Relaxed structures from a DFT study of these cases:
- tricarbonyl(trimethylenemethane)ruthenium adsorbed on a full inhibitor layer of butylphosphonic acid (bound by BuPO3H2 + H* → PC4H10O3* + H2; 5.1 per nm²) on Si(100)-(2×1), with one H on each dimer atom
- the reaction Ru(tmm)(CO)3 → Ru(tmm)(CO)2* + CO (Ru(tmm)(CO)3 = tricarbonyl(trimethylenemethane)ruthenium) at a full inhibitor layer of butylphosphonic acid (bound by BuPO3H2 + H* → PC4H10O3* + H2; 5.1 per nm²) on Si(100)-(2×1), with one H on each dimer atom
- the reaction [C4H10O3P]* + Ru(tmm)(CO)3 → [C4H10O3P]Ru(tmm)(CO)2* + CO (Ru(tmm)(CO)3 = tricarbonyl(trimethylenemethane)ruthenium) at a full inhibitor layer of butylphosphonic acid (bound by BuPO3H2 + H* → PC4H10O3* + H2; 5.1 per nm²) on Si(100)-(2×1), with one H on each dimer atom
- the reaction Si-H* + Ru(tmm)(CO)3 → Si-Ru(CO)3(tmm·H)* (Ru(tmm)(CO)3 = tricarbonyl(trimethylenemethane)ruthenium) at a full inhibitor layer of butylphosphonic acid (bound by BuPO3H2 + H* → PC4H10O3* + H2; 5.1 per nm²) on Si(100)-(2×1), with one H on each dimer atom
- tricarbonyl(trimethylenemethane)ruthenium adsorbed on a full inhibitor layer of butylphosphonic acid (bound by BuPO3H2 + H* → PC4H10O3* + H2; 5.1 per nm²), less one molecule per cell, on Si(100)-(2×1), with one H on each dimer atom
- the reaction [C4H10O3P]* + Ru(tmm)(CO)3 → [C4H10O3P]Ru(tmm)(CO)2* + CO (Ru(tmm)(CO)3 = tricarbonyl(trimethylenemethane)ruthenium) at a full inhibitor layer of butylphosphonic acid (bound by BuPO3H2 + H* → PC4H10O3* + H2; 5.1 per nm²), less one molecule per cell, on Si(100)-(2×1), with one H on each dimer atom
- the reaction Ru(tmm)(CO)3 → Ru(tmm)(CO)2* + CO (Ru(tmm)(CO)3 = tricarbonyl(trimethylenemethane)ruthenium) at a full inhibitor layer of butylphosphonic acid (bound by BuPO3H2 + H* → PC4H10O3* + H2; 5.1 per nm²), less one molecule per cell, on Si(100)-(2×1), with one H on each dimer atom
- the reaction Si-H* + Ru(tmm)(CO)3 → Si-Ru(CO)3(tmm·H)* (Ru(tmm)(CO)3 = tricarbonyl(trimethylenemethane)ruthenium) at a full inhibitor layer of butylphosphonic acid (bound by BuPO3H2 + H* → PC4H10O3* + H2; 5.1 per nm²), less one molecule per cell, on Si(100)-(2×1), with one H on each dimer atom

They can include metastable forms and reference structures, such as a clean host or a free molecule. Learned potentials proposed many of the starting structures, and made any amorphous part.

A slab (C31H84O21P6RuSi56), relaxed in r2SCAN+rVV10 with the first 32 atoms held:
199
Lattice="10.8715 0 0 0 10.8715 0 0 0 37.5" pbc="T T F"
H 0.806 0.806 6.005
H 6.239 0.804 6
H 1.912 1.912 6.005
H 7.35 1.914 6
H 3.524 3.524 6.005
H 8.957 3.522 6
H 4.63 4.63 6.005
H 10.068 4.632 6
H 0.804 6.239 6
H 6.242 6.242 6.005
H 7.348 7.348 6.005
H 1.914 7.35 6
H 3.522 8.957 6
H 8.959 8.959 6.005
H 4.632 10.068 6
H 10.066 10.066 6.005
Si 0 0 6.928
Si 5.436 0 6.928
Si 2.718 2.718 6.928
Si 8.154 2.718 6.928
Si 0 5.436 6.928
Si 5.436 5.436 6.928
Si 2.718 8.154 6.928
Si 8.154 8.154 6.928
Si 4.077 1.359 8.287
Si 9.513 1.359 8.287
Si 1.359 4.077 8.287
Si 6.795 4.077 8.287
Si 4.077 6.795 8.287
Si 9.513 6.795 8.287
Si 1.359 9.513 8.287
Si 6.795 9.513 8.287
Si 5.456 2.7 9.643
Si 10.84 2.75 9.635
Si 2.693 5.455 9.646
Si 0.022 8.123 9.643
Si 5.425 8.175 9.644
Si 2.749 10.843 9.634
Si 8.135 0.013 9.651
Si 8.164 5.428 9.651
Si 1.36 1.359 10.881
Si 4.076 4.079 10.928
Si 9.511 9.488 10.931
Si 6.792 6.81 10.957
Si 6.796 1.366 11.074
Si 9.502 4.09 11.073
Si 1.346 6.781 11.085
Si 4.097 9.514 11.071
Si 0.011 0.005 12.197
Si 2.707 2.698 12.217
Si 5.418 5.446 12.266
Si 8.175 8.141 12.308
Si 2.738 8.142 12.442
Si 5.442 0.015 12.48
Si 8.142 2.738 12.467
Si 10.854 5.422 12.497
Si 9.607 1.316 13.662
Si 4.001 1.438 13.716
Si 1.416 3.969 13.697
Si 6.702 4.143 13.737
Si 1.351 9.605 13.654
Si 4.118 6.744 13.759
Si 9.453 6.821 13.824
Si 6.884 9.499 13.762
Si 10.453 8.694 14.846
Si 2.234 0.491 14.947
Si 0.501 2.18 14.94
Si 4.896 3.228 14.942
Si 3.169 4.923 14.934
Si 5.939 7.702 14.915
Si 8.773 10.387 14.889
Si 7.58 5.93 14.997
H 0.023 2.509 16.301
H 5.295 2.792 16.298
O 2.473 5.297 16.428
O 2.751 10.798 16.445
O 5.544 8.259 16.463
O 0.06 8.507 16.47
O 8.818 10.778 16.513
O 7.715 5.521 16.61
O 10.405 6.066 16.666
O 8.268 3.096 17.006
O 4.965 5.915 17.094
O 2.676 2.931 17.209
H 0.13 5.06 17.297
H 7.431 1.989 17.413
P 10.286 7.389 17.374
P 4.818 7.343 17.531
P 2.186 4.297 17.598
P 7.719 4.338 17.629
O 3.334 7.712 17.575
O 8.8 7.753 17.572
H 5.64 4.891 17.712
O 7.044 1.107 17.806
P 8.234 0.13 17.945
H 1.929 1.958 17.919
O 0.666 4.319 17.868
P 2.657 0.016 18.011
H 8.418 8.639 18.039
O 6.254 4.147 18.12
H 2.908 8.583 18.058
H 4.489 1.507 18.17
H 5.004 10.708 18.186
O 1.605 1.086 18.391
H 9.803 1.832 18.461
C 4.259 0.526 18.591
O 2.261 9.576 18.623
O 7.793 9.712 18.572
H 10.43 0.225 18.724
H 1.31 7.522 18.771
C 9.555 0.856 18.888
H 8.733 5.959 19.016
C 0.254 7.33 18.954
H 6.634 7.298 19.01
H 5.83 8.83 19.017
H 9.596 4.422 19.095
H 4.005 4.57 19.083
C 2.944 4.821 19.133
C 8.604 4.88 19.105
C 5.639 7.756 19.064
H 2.855 5.905 19.215
H 0.17 6.281 19.255
H 10.76 9.27 19.832
C 4.287 0.55 20.121
C 10.591 8.217 20.071
H 2.274 3.047 20.188
H 9.507 8.083 20.169
H 5.881 1.982 20.255
C 2.293 4.133 20.337
H 6.402 0.316 20.359
C 9.239 0.948 20.38
H 1.245 4.443 20.413
C 7.869 4.586 20.415
H 6.895 5.086 20.405
C 4.941 7.411 20.372
H 3.928 7.835 20.375
H 3.491 1.207 20.49
H 8.371 1.596 20.539
H 7.65 3.517 20.507
H 4.83 6.329 20.483
H 4.048 10.425 20.507
C 5.622 1.009 20.687
H 10.73 2.442 20.788
H 8.949 10.831 20.755
H 0.404 0.805 21.049
C 10.418 1.472 21.191
H 1.448 8.18 21.345
C 0.395 7.881 21.398
H 5.911 9.03 21.397
H 8.925 6.108 21.502
H 0.387 6.793 21.541
H 4.065 4.16 21.557
C 3.011 4.455 21.641
C 8.66 5.051 21.631
H 6.708 7.487 21.596
C 5.721 7.964 21.562
H 9.61 4.504 21.683
H 3.005 5.539 21.796
C 5.606 1.088 22.207
H 10.605 9.64 22.472
O 2.315 10.667 22.485
H 5.338 0.121 22.643
H 6.583 1.373 22.606
H 4.872 1.821 22.558
H 9.535 8.25 22.648
C 10.584 8.554 22.579
C 10.08 1.601 22.67
H 2.385 2.678 22.714
H 9.297 2.347 22.829
C 2.372 3.765 22.837
C 7.879 4.876 22.926
H 6.965 5.475 22.911
C 4.991 7.764 22.881
H 4.012 8.252 22.855
H 1.328 4.07 22.951
H 9.71 0.657 23.077
H 7.581 3.834 23.068
H 4.82 6.705 23.089
H 0.076 1.901 23.263
H 0.195 8.299 23.525
C 2.337 10.496 23.616
H 5.548 8.184 23.722
H 2.892 4.012 23.766
H 8.464 5.179 23.797
H 5.045 0.275 25.017
H 3.345 2.035 25.257
O 2.559 7.184 25.413
C 2.474 8.325 25.442
Ru 2.38 10.235 25.505
C 0.487 10.359 25.75
C 4.569 10.612 25.83
O 10.229 10.452 25.91
C 2.905 1.468 26.069
H 5.106 9.755 26.218
H 2.138 1.973 26.643
C 3.689 0.453 26.702
C 2.984 10.516 27.648
H 3.488 9.659 28.077
H 2.219 0.104 28.26

A slab (C31H84O21P6RuSi56), relaxed in r2SCAN+rVV10 with the first 32 atoms held:
199
Lattice="10.8715 0 0 0 10.8715 0 0 0 37.5" pbc="T T F"
H 0.806 0.806 6.005
H 6.239 0.804 6
H 1.912 1.912 6.005
H 7.35 1.914 6
H 3.524 3.524 6.005
H 8.957 3.522 6
H 4.63 4.63 6.005
H 10.068 4.632 6
H 0.804 6.239 6
H 6.242 6.242 6.005
H 7.348 7.348 6.005
H 1.914 7.35 6
H 3.522 8.957 6
H 8.959 8.959 6.005
H 4.632 10.068 6
H 10.066 10.066 6.005
Si 0 0 6.928
Si 5.436 0 6.928
Si 2.718 2.718 6.928
Si 8.154 2.718 6.928
Si 0 5.436 6.928
Si 5.436 5.436 6.928
Si 2.718 8.154 6.928
Si 8.154 8.154 6.928
Si 4.077 1.359 8.287
Si 9.513 1.359 8.287
Si 1.359 4.077 8.287
Si 6.795 4.077 8.287
Si 4.077 6.795 8.287
Si 9.513 6.795 8.287
Si 1.359 9.513 8.287
Si 6.795 9.513 8.287
Si 5.456 2.7 9.643
Si 10.841 2.75 9.635
Si 2.693 5.455 9.646
Si 0.023 8.123 9.643
Si 5.425 8.175 9.643
Si 2.75 10.842 9.633
Si 8.135 0.013 9.651
Si 8.164 5.428 9.651
Si 1.361 1.359 10.881
Si 4.076 4.079 10.929
Si 9.511 9.487 10.932
Si 6.792 6.81 10.956
Si 6.796 1.365 11.075
Si 9.502 4.09 11.072
Si 1.347 6.781 11.085
Si 4.098 9.515 11.071
Si 0.011 0.005 12.197
Si 2.707 2.697 12.217
Si 5.419 5.447 12.266
Si 8.175 8.14 12.309
Si 2.739 8.142 12.442
Si 5.442 0.015 12.481
Si 8.143 2.738 12.466
Si 10.854 5.422 12.497
Si 9.608 1.316 13.661
Si 4.002 1.437 13.718
Si 1.416 3.968 13.696
Si 6.704 4.143 13.736
Si 1.352 9.605 13.654
Si 4.12 6.745 13.759
Si 9.452 6.821 13.824
Si 6.884 9.498 13.764
Si 10.452 8.694 14.844
Si 2.235 0.49 14.949
Si 0.501 2.179 14.94
Si 4.898 3.229 14.942
Si 3.171 4.923 14.929
Si 5.94 7.702 14.919
Si 8.773 10.387 14.888
Si 7.581 5.928 14.999
H 0.018 2.508 16.299
H 5.296 2.798 16.3
O 2.479 5.297 16.424
O 2.754 10.797 16.447
O 5.546 8.259 16.468
O 0.058 8.508 16.468
O 8.819 10.778 16.513
O 7.717 5.516 16.61
O 10.407 6.066 16.654
O 8.261 3.088 17.004
O 4.969 5.915 17.104
O 2.667 2.923 17.188
H 0.131 5.06 17.284
H 7.427 1.984 17.414
P 10.289 7.385 17.369
P 4.821 7.343 17.537
P 2.186 4.29 17.586
P 7.722 4.333 17.631
O 3.336 7.711 17.58
O 8.805 7.746 17.578
H 5.645 4.895 17.724
O 7.041 1.101 17.806
P 8.232 0.124 17.944
H 1.918 1.953 17.907
O 0.666 4.319 17.857
P 2.653 0.016 18.013
H 8.418 8.636 18.04
O 6.259 4.151 18.133
H 2.91 8.581 18.06
H 4.48 1.511 18.183
H 4.999 10.714 18.194
O 1.598 1.085 18.386
H 9.799 1.824 18.473
C 4.251 0.528 18.601
O 2.257 9.576 18.624
O 7.791 9.703 18.565
H 10.427 0.215 18.72
H 1.325 7.499 18.747
C 9.553 0.845 18.892
C 0.269 7.318 18.941
H 8.751 5.95 19.011
H 6.64 7.318 19.012
H 5.809 8.836 19.039
H 9.612 4.411 19.078
H 4.007 4.542 19.071
C 2.948 4.799 19.124
C 8.621 4.87 19.099
C 5.638 7.758 19.072
H 2.866 5.883 19.215
H 0.179 6.271 19.244
H 10.784 9.261 19.816
C 4.282 0.547 20.131
C 10.628 8.209 20.064
H 2.258 3.02 20.157
H 9.547 8.068 20.191
H 6.4 0.318 20.345
H 5.872 1.983 20.257
C 2.294 4.103 20.321
C 9.241 0.924 20.386
H 1.252 4.428 20.409
C 7.902 4.576 20.418
H 6.937 5.093 20.428
C 4.948 7.383 20.378
H 3.93 7.793 20.391
H 3.487 1.201 20.506
H 7.667 3.511 20.505
H 4.85 6.297 20.468
H 4.047 10.419 20.515
H 8.382 1.581 20.555
C 5.622 1.007 20.687
H 10.759 2.389 20.803
H 8.94 10.806 20.751
H 0.402 0.742 21.06
C 10.428 1.423 21.201
H 1.521 8.193 21.285
C 0.473 7.884 21.371
H 5.897 8.995 21.433
H 4.076 4.084 21.527
H 9.014 6.068 21.492
H 0.479 6.796 21.517
C 3.026 4.393 21.624
C 8.724 5.019 21.622
H 6.723 7.462 21.587
C 5.727 7.922 21.574
H 9.66 4.447 21.656
H 3.039 5.476 21.796
C 5.627 1.076 22.207
H 10.704 9.64 22.461
H 5.386 0.102 22.643
H 6.605 1.373 22.594
H 4.887 1.793 22.578
C 10.696 8.555 22.571
O 2.334 10.657 22.61
C 10.087 1.555 22.68
H 2.374 2.609 22.662
H 9.655 8.237 22.683
H 9.322 2.318 22.838
C 2.387 3.692 22.813
H 1.351 4.015 22.946
C 7.962 4.858 22.931
H 7.075 5.497 22.943
C 5.017 7.678 22.897
H 4.036 8.161 22.906
H 9.693 0.617 23.08
H 7.622 3.828 23.065
H 4.858 6.61 23.071
H 0.088 1.831 23.277
H 0.349 8.309 23.497
H 2.922 3.898 23.741
H 5.59 8.072 23.74
C 2.564 10.67 23.731
H 8.577 5.123 23.793
H 2.082 7.937 25.041
H 0.258 9.568 25.46
C 4.823 10.605 25.492
O 5.967 10.567 25.464
Ru 2.914 10.611 25.608
C 2.637 8.4 25.848
C 2.708 1.605 25.969
O 2.558 2.71 26.227
H 3.531 7.879 26.166
C 0.861 9.985 26.258
C 1.936 9.21 26.795
H 0.369 10.707 26.898
C 2.769 9.901 27.73
H 3.666 9.412 28.09
H 2.315 10.618 28.402

A slab (C31H84O21P6RuSi56), relaxed in r2SCAN+rVV10 with the first 32 atoms held:
199
Lattice="10.8715 0 0 0 10.8715 0 0 0 37.5" pbc="T T F"
H 0.806 0.806 6.005
H 6.239 0.804 6
H 1.912 1.912 6.005
H 7.35 1.914 6
H 3.524 3.524 6.005
H 8.957 3.522 6
H 4.63 4.63 6.005
H 10.068 4.632 6
H 0.804 6.239 6
H 6.242 6.242 6.005
H 7.348 7.348 6.005
H 1.914 7.35 6
H 3.522 8.957 6
H 8.959 8.959 6.005
H 4.632 10.068 6
H 10.066 10.066 6.005
Si 0 0 6.928
Si 5.436 0 6.928
Si 2.718 2.718 6.928
Si 8.154 2.718 6.928
Si 0 5.436 6.928
Si 5.436 5.436 6.928
Si 2.718 8.154 6.928
Si 8.154 8.154 6.928
Si 4.077 1.359 8.287
Si 9.513 1.359 8.287
Si 1.359 4.077 8.287
Si 6.795 4.077 8.287
Si 4.077 6.795 8.287
Si 9.513 6.795 8.287
Si 1.359 9.513 8.287
Si 6.795 9.513 8.287
Si 5.456 2.7 9.643
Si 10.84 2.75 9.635
Si 2.693 5.455 9.646
Si 0.023 8.123 9.643
Si 5.425 8.175 9.644
Si 2.749 10.843 9.633
Si 8.135 0.014 9.651
Si 8.164 5.429 9.651
Si 1.36 1.359 10.881
Si 4.076 4.079 10.928
Si 9.511 9.488 10.931
Si 6.792 6.81 10.957
Si 6.796 1.366 11.074
Si 9.502 4.09 11.073
Si 1.347 6.782 11.085
Si 4.097 9.515 11.071
Si 0.01 0.005 12.197
Si 2.707 2.697 12.216
Si 5.418 5.446 12.266
Si 8.175 8.141 12.308
Si 2.738 8.142 12.442
Si 5.442 0.016 12.48
Si 8.142 2.738 12.466
Si 10.854 5.423 12.496
Si 9.607 1.316 13.661
Si 4.001 1.438 13.717
Si 1.416 3.969 13.696
Si 6.702 4.143 13.736
Si 1.351 9.605 13.654
Si 4.118 6.745 13.759
Si 9.453 6.822 13.824
Si 6.884 9.499 13.762
Si 10.452 8.695 14.846
Si 2.234 0.491 14.948
Si 0.501 2.179 14.939
Si 4.896 3.228 14.941
Si 3.169 4.923 14.931
Si 5.941 7.702 14.915
Si 8.772 10.388 14.889
Si 7.58 5.93 14.996
H 0.021 2.509 16.299
H 5.295 2.793 16.298
O 2.474 5.298 16.426
O 2.748 10.797 16.446
O 5.55 8.256 16.465
O 0.056 8.512 16.471
O 8.82 10.776 16.514
O 7.712 5.524 16.61
O 10.402 6.071 16.663
O 8.268 3.097 16.993
O 4.964 5.915 17.108
O 2.675 2.93 17.202
H 0.13 5.055 17.292
H 7.428 1.989 17.4
P 10.286 7.391 17.374
P 4.818 7.345 17.532
P 2.185 4.295 17.592
P 7.721 4.336 17.625
O 3.332 7.714 17.562
O 8.8 7.752 17.578
H 5.642 4.889 17.719
O 7.04 1.11 17.796
P 8.229 0.131 17.944
H 1.918 1.956 17.917
O 0.663 4.315 17.858
P 2.655 0.019 18.013
H 2.915 8.578 18.047
H 8.418 8.637 18.039
O 6.257 4.144 18.121
H 4.478 1.522 18.168
H 5.003 10.726 18.184
O 1.598 1.086 18.389
H 9.8 1.831 18.465
C 4.254 0.539 18.59
O 2.266 9.58 18.628
O 7.783 9.715 18.57
H 10.422 0.223 18.726
H 1.313 7.53 18.765
C 9.549 0.856 18.89
H 8.758 5.947 19.009
C 0.26 7.331 18.951
H 6.627 7.329 19.019
H 5.796 8.847 19.03
H 9.597 4.398 19.092
H 3.997 4.565 19.088
C 2.936 4.818 19.131
C 8.612 4.87 19.1
C 5.625 7.768 19.07
H 2.85 5.903 19.211
H 0.183 6.28 19.249
H 10.757 9.264 19.84
C 4.286 0.564 20.12
C 10.598 8.209 20.075
H 5.867 2.011 20.248
H 2.267 3.047 20.19
H 9.515 8.067 20.181
H 6.404 0.349 20.349
C 2.276 4.134 20.331
C 9.233 0.946 20.383
H 1.225 4.437 20.393
C 7.873 4.591 20.411
H 6.914 5.119 20.406
C 4.925 7.403 20.373
H 3.904 7.807 20.371
H 3.485 1.213 20.491
H 8.38 1.613 20.546
H 7.624 3.529 20.499
H 4.834 6.318 20.475
H 4.057 10.436 20.505
C 5.619 1.035 20.68
H 10.76 2.402 20.802
H 8.921 10.833 20.752
H 0.392 0.75 21.054
C 10.423 1.437 21.198
H 1.467 8.179 21.331
C 0.416 7.873 21.394
H 5.845 9.035 21.421
H 8.976 6.079 21.499
H 0.418 6.785 21.532
H 4.031 4.183 21.577
C 2.974 4.471 21.643
C 8.684 5.03 21.624
H 6.686 7.514 21.603
C 5.685 7.962 21.571
H 9.618 4.457 21.666
H 2.959 5.557 21.788
C 5.611 1.112 22.201
H 10.62 9.623 22.479
O 2.339 10.643 22.486
H 5.366 0.14 22.639
H 6.586 1.416 22.593
H 4.865 1.83 22.558
C 10.615 8.537 22.586
C 10.086 1.567 22.678
H 2.357 2.699 22.729
H 9.571 8.219 22.672
H 9.327 2.337 22.84
C 2.322 3.787 22.835
H 1.27 4.074 22.922
C 7.908 4.867 22.924
H 7.015 5.497 22.924
C 4.957 7.724 22.886
H 3.96 8.173 22.858
H 9.685 0.632 23.077
H 7.577 3.834 23.059
H 4.827 6.657 23.084
H 0.089 1.835 23.274
H 0.245 8.288 23.524
C 2.36 10.496 23.62
H 5.493 8.159 23.732
H 2.816 4.057 23.771
H 8.51 5.141 23.793
H 5.059 0.319 25.024
H 3.353 2.077 25.212
O 2.587 7.229 25.498
C 2.499 8.371 25.5
Ru 2.395 10.281 25.516
C 0.5 10.406 25.746
C 4.58 10.673 25.846
O 10.241 10.497 25.901
C 2.909 1.529 26.033
H 5.118 9.828 26.257
H 2.136 2.045 26.589
C 3.692 0.532 26.695
C 2.984 10.614 27.655
H 3.487 9.769 28.109
H 2.212 0.214 28.251

A slab (C27H75O18P5RuSi56), relaxed in r2SCAN+rVV10 with the first 32 atoms held:
182
Lattice="10.8715 0 0 0 10.8715 0 0 0 35" pbc="T T F"
H 0.806 0.806 6.005
H 6.239 0.804 6
H 1.912 1.912 6.005
H 7.35 1.914 6
H 3.524 3.524 6.005
H 8.957 3.522 6
H 4.63 4.63 6.005
H 10.068 4.632 6
H 0.804 6.239 6
H 6.242 6.242 6.005
H 7.348 7.348 6.005
H 1.914 7.35 6
H 3.522 8.957 6
H 8.959 8.959 6.005
H 4.632 10.068 6
H 10.066 10.066 6.005
Si 0 0 6.928
Si 5.436 0 6.928
Si 2.718 2.718 6.928
Si 8.154 2.718 6.928
Si 0 5.436 6.928
Si 5.436 5.436 6.928
Si 2.718 8.154 6.928
Si 8.154 8.154 6.928
Si 4.077 1.359 8.287
Si 9.513 1.359 8.287
Si 1.359 4.077 8.287
Si 6.795 4.077 8.287
Si 4.077 6.795 8.287
Si 9.513 6.795 8.287
Si 1.359 9.513 8.287
Si 6.795 9.513 8.287
Si 8.134 0.017 9.647
Si 5.455 2.702 9.644
Si 10.847 2.739 9.645
Si 8.168 5.417 9.643
Si 2.699 5.457 9.645
Si 0.026 8.125 9.635
Si 5.414 8.18 9.649
Si 2.744 10.849 9.639
Si 1.364 1.354 10.914
Si 4.08 4.082 10.934
Si 6.793 6.798 10.931
Si 9.52 9.495 10.916
Si 6.786 1.358 11.072
Si 9.495 4.071 11.074
Si 1.362 6.798 11.075
Si 4.085 9.528 11.086
Si 2.725 2.704 12.238
Si 0.014 10.85 12.225
Si 5.439 5.445 12.265
Si 8.162 8.149 12.253
Si 5.436 0.022 12.497
Si 8.136 2.705 12.476
Si 10.863 5.43 12.451
Si 2.719 8.17 12.47
Si 9.578 1.26 13.68
Si 1.4 3.994 13.681
Si 6.701 4.115 13.748
Si 4.134 6.762 13.736
Si 9.462 6.845 13.733
Si 6.889 9.478 13.729
Si 1.306 9.585 13.74
Si 4.016 1.453 13.764
Si 2.201 0.541 14.944
Si 0.454 2.214 14.899
Si 3.184 4.943 14.872
Si 7.63 5.932 14.897
Si 5.975 7.677 14.897
Si 8.733 10.323 14.937
Si 4.887 3.264 14.991
Si 10.413 8.617 14.955
H 10.802 2.571 16.236
H 5.161 3.041 16.431
O 2.689 5.419 16.401
H 10.775 8.276 16.362
O 2.704 0.156 16.493
O 6.01 0.594 16.481
O 7.885 2.305 16.51
O 7.943 5.6 16.5
O 5.768 8.152 16.5
O 8.439 10.719 16.551
P 7.346 0.906 17.021
O 0.335 5.176 16.996
H 8.473 2.821 17.117
O 3.388 8.003 17.263
H 10.459 4.637 17.418
P 1.77 4.772 17.478
O 1.97 3.3 17.61
P 4.83 7.626 17.649
O 4.999 6.152 17.841
H 2.829 8.708 17.811
P 2.284 0.172 18.002
H 1.215 2.003 17.966
P 8.2 5.22 17.987
O 9.187 4.085 18.081
O 0.992 1.032 18.163
H 6.049 5.389 18.341
H 9.84 6.878 18.301
H 8.231 7.559 18.252
H 3.664 2.022 18.442
O 2.048 9.651 18.501
H 4.539 0.519 18.646
O 6.872 4.812 18.654
C 8.825 6.749 18.692
C 7.467 0.939 18.811
H 5.305 9.607 18.846
C 3.595 1.019 18.87
H 9.415 1.873 18.933
H 1.843 6.662 18.906
C 2.123 5.61 19.014
H 9.447 0.139 19.139
H 6.862 1.803 19.115
H 3.208 5.575 19.135
C 5.349 8.545 19.096
H 6.96 0.046 19.19
H 6.404 8.299 19.262
C 8.877 1.038 19.388
H 0.338 4.966 20.063
C 1.425 4.965 20.209
C 8.809 6.843 20.215
H 3.497 8.583 20.194
H 1.721 3.912 20.278
C 4.522 8.227 20.341
H 10.391 8.304 20.279
H 8.782 8.988 20.271
C 3.285 1.079 20.365
H 2.283 1.502 20.505
H 4.464 7.143 20.474
H 7.783 6.726 20.583
H 4.322 2.923 20.73
H 9.381 6.015 20.651
C 9.384 8.173 20.693
H 3.24 0.065 20.778
C 8.852 1.244 20.898
H 10.77 2.231 21.047
H 5.285 1.497 21.058
H 8.271 2.15 21.118
C 4.276 1.916 21.16
H 10.85 0.485 21.257
H 8.318 0.412 21.376
H 1.555 6.748 21.408
H 5.254 9.928 21.443
C 10.252 1.372 21.483
O 5.649 5.163 21.45
C 1.774 5.678 21.511
C 5.106 8.853 21.603
H 2.855 5.603 21.675
H 6.103 8.433 21.787
C 9.42 8.29 22.209
C 5.97 5.098 22.547
H 9.821 9.254 22.527
H 10.231 1.503 22.568
C 3.882 1.983 22.628
H 10.817 5.211 22.553
H 10.044 7.507 22.648
H 8.419 8.19 22.636
H 3.219 9.053 22.646
H 2.876 2.396 22.739
C 1.021 5.11 22.703
H 1.232 4.046 22.837
C 4.213 8.631 22.816
H 4.084 7.563 23.017
H 3.877 0.986 23.077
H 8.857 4.054 23.059
H 4.565 2.607 23.205
H 7.137 2.34 23.4
H 1.282 5.621 23.632
H 4.628 9.092 23.713
C 8.647 4.435 24.052
C 6.958 2.751 24.387
Ru 6.49 4.949 24.381
H 9.339 5.173 24.437
C 6.728 6.816 24.715
O 6.899 7.925 24.944
H 6.316 2.169 25.037
C 7.954 3.591 24.974
C 4.706 4.83 25.06
O 3.642 4.729 25.47
C 7.576 4.216 26.202
H 8.241 4.95 26.639
H 6.949 3.668 26.895
